Relaxed surfaces of Ba4PtTi3O12 (R-3m)

Miller indices refer to the conventional cell with roughly a = 5.7 Å, c = 28.4 Å. A slab's termination, or an adsorbate's site, needn't be the most stable one. Unless it was free, the lattice is the bulk crystal's, which may come from another functional.

A (01-12) slab (12 Ba, 36 O, 3 Pt and 9 Ti atoms), relaxed in r2SCAN with the first 20 atoms held:
60
Lattice="5.7312 0 0 0 10.0966 0 0 0 29.1645" pbc="T T F"
O 0 7.354 12.589
Ba 2.866 7.604 12.685
Ba 0 4.456 13.344
O 2.866 4.705 13.439
Ba 2.866 1.71 14.142
O 1.316 9.268 14.209
O 4.415 9.268 14.209
O 0 1.912 14.355
Ti 0 7.734 14.481
O 1.44 6.537 14.946
O 4.291 6.537 14.946
Pt 0 0.168 15.359
Ti 2.866 5.217 15.359
O 1.44 3.896 15.772
O 4.291 3.896 15.772
Ti 0 2.699 16.237
O 0 8.521 16.362
O 1.316 1.165 16.509
O 4.415 1.165 16.509
Ba 2.866 8.723 16.575
O 2.866 8.733 7.993
Ba 0 9.156 8.147
O 0 6.238 8.836
Ba 2.866 6.201 8.812
O 1.509 0.776 9.435
O 4.222 0.776 9.435
Ba 0 3.357 9.629
O 2.866 3.617 9.583
Ti 2.866 9.416 9.673
O 1.408 8.162 10.253
O 4.323 8.162 10.253
Pt 2.866 1.807 10.555
Ti 0 6.846 10.592
O 1.447 5.502 11.103
O 4.285 5.502 11.103
Ti 2.866 4.337 11.544
O 2.866 0.12 11.642
O 1.549 2.769 11.738
O 4.182 2.769 11.738
Ba 0 0.186 11.899
O 2.866 5.695 17.305
Ba 0 6.041 17.42
Ba 2.866 2.94 18.008
O 0 3.077 18.125
Ba 0 0.108 18.881
O 2.866 0.351 18.996
O 1.536 7.664 18.957
O 4.195 7.664 18.957
Ti 2.866 6.027 19.356
O 1.37 4.946 19.701
O 4.361 4.946 19.701
Ti 0 3.469 19.905
Pt 2.866 8.682 20.074
O 1.412 2.327 20.42
O 4.319 2.327 20.42
Ti 2.866 1.044 20.724
O 2.866 6.964 21.068
Ba 0 7.316 21.16
O 1.554 9.754 21.165
O 4.177 9.754 21.165

A (11-26) slab (20 Ba, 60 O, 5 Pt and 15 Ti atoms), relaxed in r2SCAN:
100
Lattice="9.9268 0 0 3.3089 11.1283 0 0 0 29.3926" pbc="T T F"
O 5.505 10.082 7.986
O 6.384 7.574 8.16
Ti 4.911 8.389 8.601
O 4.007 6.585 9.104
Ba 7.983 9.43 9.056
Ba 9.865 4.088 9.201
O 9.032 6.618 9.289
O 3.286 9.614 9.315
O 0.721 1.494 9.375
Pt 4.833 10.782 9.752
O 2.589 3.575 10.044
Ti 3.134 5.354 10.123
O 10.524 8.858 10.332
O 5.594 8.962 10.306
Ba 8.358 0.459 10.399
O 3.148 0.796 10.402
O 7.564 3.505 10.451
O 11.484 6.081 10.543
Ba 6.612 6.247 10.5
Ti 9.816 7.087 10.796
Ti 1.753 1.933 11.018
Ba 5.02 2.541 11.517
O 8.293 8.235 11.497
O 5.83 0.05 11.615
O 0.888 0.22 11.602
O 10.023 2.971 11.637
O 4.129 5.301 11.634
O 8.985 5.492 11.775
Ba 3.192 8.443 11.777
Ti 8.308 3.732 12.109
Pt 9.846 9.357 12.156
O 10.624 7.598 12.748
Ba 6.62 10.252 12.729
O 7.518 2.023 12.799
O 2.551 2.194 12.806
O 11.423 10.426 12.815
O 6.529 4.608 12.867
O 5.696 7.316 12.89
Ba 1.569 4.95 13.094
Ti 5.013 5.503 13.453
Ti 6.664 0.514 13.582
Ba 9.934 1.189 13.954
O 9.133 9.831 13.972
O 4.987 1.406 14.053
O 3.426 6.705 14.057
Ba 8.304 6.929 14.14
O 9.094 3.915 14.16
O 4.094 3.998 14.221
O 4.181 9.629 14.192
Ti 3.309 2.273 14.696
Pt 4.963 7.837 14.696
O 2.524 0.548 15.171
O 7.451 0.631 15.233
O 5.745 6.046 15.2
O 1.631 3.14 15.34
Ba 11.549 8.746 15.252
O 6.501 8.97 15.336
Ba 6.611 3.357 15.439
O 10.72 5.844 15.42
Ti 9.881 4.032 15.811
Ti 4.913 10.171 15.94
Ba 8.358 10.725 16.299
O 4.231 8.359 16.503
O 3.397 11.066 16.526
O 4.066 2.352 16.587
O 9.027 2.524 16.593
O 8.431 5.249 16.578
O 9.229 8.077 16.645
Ba 3.307 5.423 16.664
Pt 10.007 6.318 17.237
Ti 8.237 0.814 17.284
Ba 6.734 7.232 17.615
O 10.869 10.183 17.617
O 6.522 1.575 17.755
O 5.73 4.326 17.79
O 10.715 4.496 17.778
O 5.798 10.374 17.759
Ba 1.598 2.006 17.876
O 11.561 7.439 17.896
Ti 4.865 2.613 18.375
Ti 10.038 8.587 18.597
O 8.369 9.593 18.85
O 8.981 1.041 18.942
Ba 3.315 9.427 18.892
O 3.47 3.75 18.991
Ba 8.187 4.087 18.994
O 4.333 6.713 19.086
O 9.33 6.817 19.061
O 4.029 0.971 19.349
Ti 6.793 10.321 19.27
Pt 5.094 4.893 19.641
O 5.897 3.053 20.018
O 6.64 6.061 20.078
O 10.822 9.057 20.104
Ba 6.68 0.459 20.192
Ba 1.944 6.245 20.336
O 5.92 9.089 20.289
Ti 5.016 7.286 20.792
O 3.542 8.101 21.233
O 4.421 5.592 21.407

A (01-15) slab (12 Ba, 36 O, 3 Pt and 9 Ti atoms), relaxed in r2SCAN with the first 22 atoms held:
60
Lattice="5.7312 0 0 2.8656 12.6263 0 0 0 27.0493" pbc="T T F"
O 1.316 4.805 11.65
O 4.415 4.805 11.65
Ti 5.731 6.33 11.967
O 4.291 7.614 11.98
O 7.171 7.614 11.98
Ti 2.866 8.993 12.087
O 4.291 10.373 12.193
O 7.171 10.373 12.193
Ti 5.731 11.657 12.207
O 1.55 0.556 12.523
O 4.182 0.556 12.523
Ba 5.731 2.937 13.405
O 2.866 3.046 13.677
Ba 2.866 5.783 13.683
O 5.731 5.98 13.864
Pt 2.866 1.054 13.961
O 2.866 8.755 14.059
Ba 5.731 8.951 14.24
O 5.731 11.688 14.245
Ba 2.866 11.797 14.518
O 1.55 1.553 15.4
O 4.182 1.553 15.4
O 2.863 8.148 7.697
O 4.402 10.802 8.244
O 7.065 10.803 8.246
Ti 2.866 9.768 8.302
O 1.448 0.922 8.491
O 4.288 0.923 8.491
Ti 5.729 12.259 8.52
Ti 5.729 2.222 8.649
O 1.296 3.707 8.758
O 4.437 3.708 8.756
Ba 2.866 5.998 9.232
O 5.732 6.301 9.888
Ba 5.732 8.979 9.91
O 2.867 9.3 10.142
Pt 5.732 4.316 10.177
O 5.731 12.006 10.333
O 5.731 2.285 10.522
Ba 2.865 12.171 10.522
Ba 2.865 2.508 10.716
Ti 2.871 3.056 15.781
O 1.422 4.368 15.776
O 4.302 4.375 15.785
Ti 5.759 5.694 15.93
O 7.185 7.15 15.921
O 4.288 7.168 15.969
Ti 2.904 8.396 15.981
O 7.288 9.977 16.256
O 4.155 9.973 16.416
Ba 5.675 12.248 17.104
Ba 5.717 2.352 17.38
O 2.853 2.809 17.587
O 2.825 12.415 17.557
Ba 2.852 5.616 17.822
O 5.745 5.685 17.771
Pt 2.623 10.475 17.797
O 2.703 8.39 18.006
Ba 5.7 8.493 18.104
O 6.804 10.741 18.935

A (11-20) slab (16 Ba, 48 O, 4 Pt and 12 Ti atoms), relaxed in r2SCAN:
80
Lattice="9.9268 0 0 3.3089 9.5389 0 0 0 27.2768" pbc="T T F"
O 2.461 3.459 8.098
O 10.711 6.196 8.105
O 0.769 0.877 8.229
O 7.448 8.103 8.37
Ti 1.692 2.053 9.134
O 3.44 1.123 9.345
Pt 1.663 4.795 9.325
O 3.122 6.228 9.293
Ba 4.954 8.15 9.252
O 10.018 8.633 9.304
Ba 8.376 1.384 9.387
O 10.123 3.415 9.391
Ba 8.371 5.798 9.36
Ti 11.37 7.326 9.425
Ba 4.741 3.624 9.479
Ti 8.104 9.306 9.456
O 12.464 8.546 10.645
O 5.871 1.242 10.652
O 7.402 3.527 10.714
O 2.487 3.577 10.698
O 10.744 6.141 10.703
O 5.876 6.099 10.763
O 0.889 1.16 10.923
O 7.498 8.53 10.99
Ti 9.928 0.027 12.065
Ti 6.585 2.079 12.147
O 5.108 3.471 12.14
Pt 6.639 4.779 12.093
O 8.151 6.099 12.136
O 8.318 1.146 12.166
Ba 3.271 1.402 12.237
Ba 9.971 3.658 12.216
Ba 3.317 5.835 12.236
O 4.942 8.379 12.21
Ti 6.586 7.421 12.301
Ba 9.887 8.251 12.278
O 7.406 3.481 13.425
O 5.794 1.09 13.521
O 5.849 6.02 13.488
O 12.352 8.336 13.549
O 7.389 8.336 13.728
O 0.831 1.09 13.755
O 10.813 6.02 13.789
O 2.443 3.481 13.852
Ba 8.234 1.402 15.04
Ba 8.28 5.835 15.041
Ti 11.55 7.421 14.975
Ba 4.924 8.251 14.999
O 3.355 1.146 15.111
Ti 1.621 2.079 15.13
O 10.072 3.471 15.137
Ba 5.008 3.658 15.061
O 3.188 6.099 15.141
O 9.906 8.379 15.067
Ti 4.964 0.027 15.212
Pt 1.675 4.779 15.184
O 12.461 8.53 16.287
O 5.853 1.16 16.353
O 10.84 6.099 16.514
O 0.908 1.242 16.625
O 2.438 3.527 16.563
O 7.451 3.577 16.579
O 5.781 6.141 16.574
O 7.5 8.546 16.632
Ba 9.705 3.624 17.797
Ti 13.067 9.306 17.82
O 8.404 1.123 17.932
Ba 3.413 1.384 17.889
O 5.159 3.415 17.886
Ba 3.407 5.798 17.917
Ti 6.407 7.326 17.852
Pt 6.627 4.795 17.952
O 8.086 6.228 17.984
Ba 9.917 8.15 18.024
O 5.055 8.633 17.972
Ti 6.655 2.053 18.143
O 12.411 8.103 18.907
O 5.733 0.877 19.048
O 7.424 3.459 19.179
O 5.748 6.196 19.172

A (1 1 -2 12) slab (24 Ba, 72 O, 6 Pt and 18 Ti atoms), relaxed in r2SCAN with the first 47 atoms held:
120
Lattice="9.9268 0 0 3.3089 14.9124 0 0 0 26.8399" pbc="T T F"
Ba 8.272 0.308 11.526
O 4.972 4.104 11.608
O 6.753 7.803 11.572
Ba 9.927 11.526 11.566
O 3.301 0.479 11.731
Ba 9.927 4.275 11.813
Ba 11.581 7.97 11.773
O 4.829 11.693 11.767
Ti 3.309 4.73 12.36
O 9.032 6.791 12.414
O 2.478 2.997 12.529
O 7.441 3.008 12.52
Ti 1.654 1.19 12.586
O 4.069 6.612 12.563
Pt 8.272 8.646 12.586
O 2.549 10.681 12.608
O 4.14 14.295 12.643
O 9.104 14.284 12.652
O 7.513 10.502 12.758
Ti 3.309 12.562 12.812
O 9.935 1.901 13.441
O 1.789 5.6 13.405
Ba 4.963 9.323 13.399
Ba 6.618 13.017 13.359
Ba 4.963 2.072 13.646
Ba 6.618 5.767 13.606
O 9.792 9.49 13.6
O 11.573 13.188 13.564
Ti 8.272 2.528 14.193
O 4.069 4.588 14.247
O 2.478 0.806 14.353
O 7.441 0.795 14.362
O 9.032 4.409 14.396
Pt 3.309 6.444 14.419
O 7.513 8.478 14.441
Ti 9.927 13.9 14.419
O 4.14 12.082 14.485
O 9.104 12.093 14.476
O 2.549 8.299 14.591
Ti 8.272 10.36 14.645
O 6.753 3.397 15.238
Ba 9.927 7.12 15.232
Ba 11.581 10.815 15.192
O 8.281 14.611 15.274
Ba 1.654 3.564 15.439
O 4.829 7.287 15.433
O 6.61 10.986 15.397
O 11.9 9.878 7.215
O 2.19 4.741 7.957
O 6.6 12.289 8.043
O 1.071 2.136 8.06
Ba 9.562 8.95 8.092
Ba 6.501 1.181 8.249
Ba 11.5 12.474 8.35
Ti 2.927 9.413 8.581
O 9.084 0.066 8.7
O 2.696 7.512 8.679
O 9.039 11.269 8.709
O 3.994 11.026 8.845
Pt 8.136 13.017 8.864
Ti 1.762 5.942 9.047
O 7.375 7.6 8.95
O 4.119 0.05 9.117
O 5.719 3.522 9.055
Ti 9.79 1.674 9.165
Ba 3.173 2.711 9.456
O 9.929 6.388 9.569
Ba 5.039 13.72 9.676
O 8.248 2.629 9.762
O 11.611 10.023 9.847
O 9.768 13.939 9.84
Ba 5.041 6.569 9.975
Ba 6.586 10.232 9.983
Ti 8.23 6.963 10.38
O 4.12 9.01 10.535
Ti 6.615 3.507 10.597
O 2.47 5.239 10.654
O 7.404 5.233 10.679
O 9.056 8.833 10.731
O 7.6 12.868 10.733
O 0.847 1.477 10.769
O 5.832 1.527 10.835
Pt 3.321 10.834 10.758
O 12.456 12.699 10.893
Ti 8.27 14.85 10.959
Ba 3.382 14.719 15.472
O 9.001 2.368 16.042
Ti 3.301 0.238 16.059
O 5.83 13.537 16.133
O 10.706 13.522 16.222
Pt 8.282 4.199 16.288
O 2.538 6.191 16.271
O 4.11 9.866 16.341
O 9.135 9.91 16.33
O 4.16 2.477 16.387
Ti 4.924 11.619 16.465
Ti 3.384 8.133 16.606
Ba 5.052 5.012 16.936
O 7.651 6.165 16.858
O 1.952 1.286 17.028
O 3.281 12.501 17.115
Ba 6.729 1.263 17.296
O 9.928 4.944 17.312
Ba 6.607 8.751 17.279
O 11.497 8.582 17.392
Ba 8.039 12.585 17.436
O 4.126 0.345 17.819
Ti 11.545 12.938 17.795
Ti 10.065 9.646 17.92
O 5.889 11.316 17.886
Pt 3.309 2.211 18.11
O 4.188 7.51 18.059
O 7.489 3.856 18.17
O 10.473 11.456 18.294
Ti 8.552 5.397 18.468
O 11.369 14.386 18.685
O 3.316 3.928 18.803
O 8.856 8.837 18.807
Ba 1.908 6.183 18.932
O 9.411 5.902 19.848

A (01-12) slab (12 Ba, 36 O, 3 Pt and 9 Ti atoms), relaxed in r2SCAN:
60
Lattice="5.7312 0 0 0 10.0966 0 0 0 29.209" pbc="T T F"
Ba 0 7.671 8.104
O 2.866 7.529 8.154
O 1.312 2.318 8.737
O 4.419 2.318 8.737
Ba 2.866 4.803 8.84
O 0 5.147 8.852
Ti 0 0.954 9.175
O 1.372 9.658 9.321
O 4.359 9.658 9.321
Ti 2.866 8.433 9.69
Pt 0 3.39 9.831
O 1.394 7.109 10.403
O 4.337 7.109 10.403
Ti 0 5.927 10.846
O 0 1.623 10.907
O 1.324 4.361 11.006
O 4.407 4.361 11.006
Ba 2.866 1.798 11.11
O 2.866 9.047 11.812
Ba 0 9.135 11.929
Ba 2.866 6.071 12.619
O 0 6.209 12.725
O 1.544 0.811 13.441
O 4.187 0.811 13.441
Ba 0 3.347 13.429
O 2.866 3.55 13.611
Ti 2.866 9.368 13.648
O 1.42 8.144 14.13
O 4.311 8.144 14.13
Pt 2.866 1.795 14.604
Ti 0 6.843 14.604
O 1.42 5.543 15.079
O 4.311 5.543 15.079
O 2.866 0.04 15.597
Ti 2.866 4.318 15.561
Ba 0 0.243 15.78
O 1.544 2.779 15.768
O 4.187 2.779 15.768
O 0 7.478 16.484
Ba 2.866 7.616 16.59
Ba 0 4.552 17.28
O 2.866 4.64 17.397
Ba 2.866 1.792 18.099
O 1.324 9.326 18.202
O 4.407 9.326 18.202
O 0 1.967 18.301
Ti 0 7.759 18.363
O 1.394 6.577 18.806
O 4.337 6.577 18.806
Pt 0 0.2 19.378
Ti 2.866 5.253 19.519
O 1.372 4.028 19.888
O 4.359 4.028 19.888
Ti 0 2.636 20.034
O 0 8.539 20.357
Ba 2.866 8.883 20.369
O 1.312 1.272 20.472
O 4.419 1.272 20.472
Ba 0 6.015 21.105
O 2.866 6.158 21.055

A (1 1 -2 12) slab (24 Ba, 72 O, 6 Pt and 18 Ti atoms), relaxed in r2SCAN with the first 48 atoms held:
120
Lattice="9.9268 0 0 3.3089 14.9124 0 0 0 28.7638" pbc="T T F"
Ba 3.309 2.51 12.405
Ba 4.963 13.728 12.446
O 9.935 6.307 12.487
O 11.716 10.005 12.452
O 8.264 2.681 12.611
O 9.792 13.895 12.646
Ba 4.963 6.478 12.693
Ba 6.618 10.172 12.652
Ti 8.272 6.933 13.24
O 4.069 8.994 13.293
O 2.478 5.211 13.399
O 7.441 5.2 13.408
O 9.032 8.814 13.443
O 0.831 1.575 13.532
O 5.795 1.586 13.522
Ti 6.618 3.393 13.465
Pt 3.309 10.849 13.465
O 7.513 12.884 13.488
O 12.476 12.704 13.637
Ti 8.272 14.765 13.691
Ba 8.272 0.308 14.238
O 4.972 4.104 14.32
O 6.753 7.803 14.285
Ba 9.927 11.526 14.279
O 3.301 0.479 14.444
Ba 9.927 4.275 14.526
Ba 11.581 7.97 14.485
O 4.829 11.693 14.479
Ti 3.309 4.73 15.073
O 9.032 6.791 15.127
O 2.478 2.997 15.241
O 7.441 3.008 15.232
Ti 1.654 1.19 15.298
O 4.069 6.612 15.276
Pt 8.272 8.646 15.298
O 2.549 10.681 15.321
O 4.14 14.295 15.356
O 9.104 14.284 15.365
O 7.513 10.501 15.47
Ti 3.309 12.562 15.524
O 1.789 5.6 16.118
Ba 4.963 9.323 16.112
Ba 6.618 13.017 16.071
O 9.935 1.901 16.153
Ba 6.618 5.767 16.318
O 9.792 9.49 16.312
O 11.573 13.188 16.277
Ba 4.963 2.072 16.359
O 7.16 12.124 8.068
O 3.958 13.661 8.791
O 9.811 10.88 8.894
O 7.905 7.112 9.035
Ba 4.993 11.093 9.036
Ba 6.78 14.64 9.006
O 5.893 4.887 9.163
Ti 8.285 11.577 9.352
O 4.558 2.243 9.604
Pt 0.064 0.217 9.714
O 2.543 9.727 9.809
O 7.291 9.783 9.831
O 8.997 13.453 9.807
Ti 6.775 8.058 9.955
O 9.101 2.057 10.061
Ti 4.764 3.965 10.07
Ba 8.143 4.856 10.311
O 4.928 8.344 10.484
Ba 9.961 8.881 10.589
Ba 11.418 12.163 10.73
O 6.576 12.484 10.705
Ba 6.635 1.043 10.789
O 1.43 1.126 10.774
O 3.193 4.804 10.806
Ti 3.313 9.115 11.243
O 9.163 0.033 11.485
O 2.344 7.34 11.522
O 8.96 11.308 11.483
O 7.361 7.395 11.605
O 4.089 11.014 11.589
Pt 8.215 13.146 11.639
O 5.804 3.705 11.664
O 10.664 3.838 11.681
Ti 9.899 2.188 11.788
Ti 1.771 5.612 11.784
O 4.172 0.108 11.854
O 4.1 4.475 16.91
Ti 8.3 2.395 16.976
Ti 9.81 13.883 16.98
O 7.535 0.744 17.082
O 2.468 0.877 17.1
Pt 3.366 6.35 17.125
O 7.492 8.481 17.175
O 4.22 12.1 17.159
O 9.238 12.155 17.241
O 9.036 4.55 17.278
O 2.621 8.187 17.281
Ti 8.269 10.38 17.521
Ba 1.637 3.54 17.975
O 6.842 3.457 17.99
Ba 10.09 7.332 18.034
O 8.389 14.691 17.958
O 5.005 7.012 18.059
Ba 11.547 10.615 18.174
O 6.654 11.151 18.28
Ba 3.438 14.639 18.453
Ti 3.509 0.618 18.694
O 9.098 2.526 18.703
Ti 4.806 11.437 18.809
O 4.29 9.712 18.932
Pt 8.208 4.365 19.049
O 2.584 6.043 18.957
O 9.039 9.768 18.954
O 3.714 2.34 19.16
Ti 3.297 7.918 19.412
O 5.688 14.608 19.601
Ba 6.588 8.402 19.727
O 3.676 12.383 19.729
Ba 4.801 4.855 19.758
O 11.697 8.615 19.87
O 7.624 5.835 19.973
O 4.422 7.371 20.696

A (1 1 -2 15) slab (28 Ba, 84 O, 7 Pt and 21 Ti atoms), relaxed in r2SCAN with the first 53 atoms held:
140
Lattice="9.9268 0 0 -1.6545 17.213 0 0 0 26.7846" pbc="T T F"
O 9.167 4.985 11.445
Ba 4.963 13.722 11.43
O 3.444 0.042 11.566
Ti 4.963 7.028 11.718
O 0.831 8.758 11.742
O 5.795 8.769 11.734
Ba 8.272 0.187 11.784
Ti 6.618 10.572 11.87
Ba 6.618 3.745 11.957
O 2.478 12.387 11.998
O 7.441 12.375 12.006
Ti 8.272 14.117 12.023
O 1.52 3.889 12.174
Ba 8.272 7.423 12.31
O 4.069 16.16 12.296
O -0.895 15.966 12.425
O 3.301 7.571 12.532
Pt 4.963 0.773 12.664
O 4.972 11.189 12.796
O 9.167 2.794 12.903
O 4.204 2.6 13.033
Ba 0 11.337 13.018
O 6.753 14.87 13.154
Ti 0 4.643 13.306
O 0.831 6.384 13.323
O 5.795 6.372 13.33
Ba 1.654 15.015 13.372
Ba 1.654 1.36 13.545
Ti 1.654 8.187 13.458
O 2.478 9.99 13.594
O 7.441 10.002 13.586
Ti 3.309 11.731 13.611
O 6.483 1.504 13.762
Ba 3.309 5.037 13.898
O -0.895 13.775 13.884
O 4.069 13.58 14.013
O 8.264 5.185 14.12
Pt 8.272 15.601 14.252
O 0.008 8.803 14.384
O 4.204 0.409 14.491
O 9.167 0.214 14.621
Ba 4.963 8.952 14.606
O 1.789 12.485 14.742
Ti 4.963 2.258 14.894
O 0.831 3.987 14.918
O 5.795 3.999 14.911
Ti 6.618 5.802 15.046
Ba 6.618 12.629 14.96
Ba 4.963 16.187 15.133
O 2.478 7.617 15.174
O 7.441 7.605 15.182
Ti 8.272 9.346 15.199
O -0.135 16.332 15.35
O 7.436 7.061 6.931
O 5.01 10.797 7.435
Ba 5.189 8.243 7.479
O 4.373 5.707 7.586
Pt 8.608 8.073 7.908
O 1.564 1.055 8.086
O 6.113 13.652 8.227
O -0.441 9.771 8.34
Ba 6.413 1.429 8.456
O 7.283 17.068 8.489
Ti 5.027 12.064 8.598
O 0.704 13.501 8.721
O 4.278 0.041 8.947
Ti 0.187 1.578 8.911
Ba 8.12 5.045 8.854
Ti 6.508 15.399 8.899
O 5.684 3.774 9.084
Ba 8.459 12.18 9.066
O 0.682 3.499 9.154
Pt 4.863 5.582 9.333
O 3.378 12.369 9.328
O -0.246 7.654 9.525
Ba 0.176 15.995 9.573
O 5.013 15.934 9.653
O 4.105 7.454 9.806
O 8.355 2.459 9.88
O 5.841 11.287 10.094
Ti 1.676 12.996 10.088
Ba 3.322 2.5 10.212
Ti -0.072 9.505 10.188
O 0.899 11.081 10.201
O 7.508 14.833 10.289
Ti 3.208 16.485 10.434
O 2.422 14.763 10.473
Ba 1.711 6.173 10.589
O 6.388 6.151 10.562
O 0.724 1.278 10.679
Ba 3.343 9.939 10.843
O 5.787 1.175 10.865
Pt -0.037 3.157 11.034
O 8.278 9.987 10.955
O 4.212 5.193 11.22
O -0.092 13.536 11.208
Ba 8.387 2.676 15.414
O 4.086 11.416 15.508
O 3.394 2.76 15.668
O -0.95 11.223 15.739
Pt 3.337 13.226 15.88
O 5.163 6.438 15.953
O 7.447 15.133 16.005
O 2.579 15.105 16.224
Ba 0.204 6.475 16.302
O 6.815 10.252 16.343
O 0.87 1.584 16.454
Ba 1.638 9.959 16.527
Ti -1.543 17.152 16.502
O 5.74 1.483 16.58
O 7.45 5.082 16.814
O 2.543 5.172 16.771
Ba 0.034 13.91 16.763
Ti 1.724 3.513 16.896
O 8.96 8.979 17.013
O 4.879 13.903 17.013
O 8.213 0.364 17.231
O 4.206 8.94 17.152
Ti 3.397 7.224 17.259
Ba 3.115 0.434 17.412
O -0.011 4.029 17.645
Pt 8.295 10.803 17.605
Ba 4.778 4.212 17.843
O 1.816 7.77 17.827
O 7.514 12.578 17.82
O 2.636 12.875 17.756
Ti 6.73 0.956 17.98
Ba 4.917 11.217 17.982
Ti 3.132 14.825 17.998
O -0.967 16.301 17.96
Ba 6.723 7.499 18.071
O 2.648 2.812 18.222
Ti 8.212 4.271 18.315
Ba 6.79 14.975 18.43
O 4.291 16.478 18.422
O 4.413 6.565 18.591
O 7.156 2.638 18.659
O 1.724 15.273 18.815
O 8.813 10.589 19.281
O 7.971 5.558 19.398
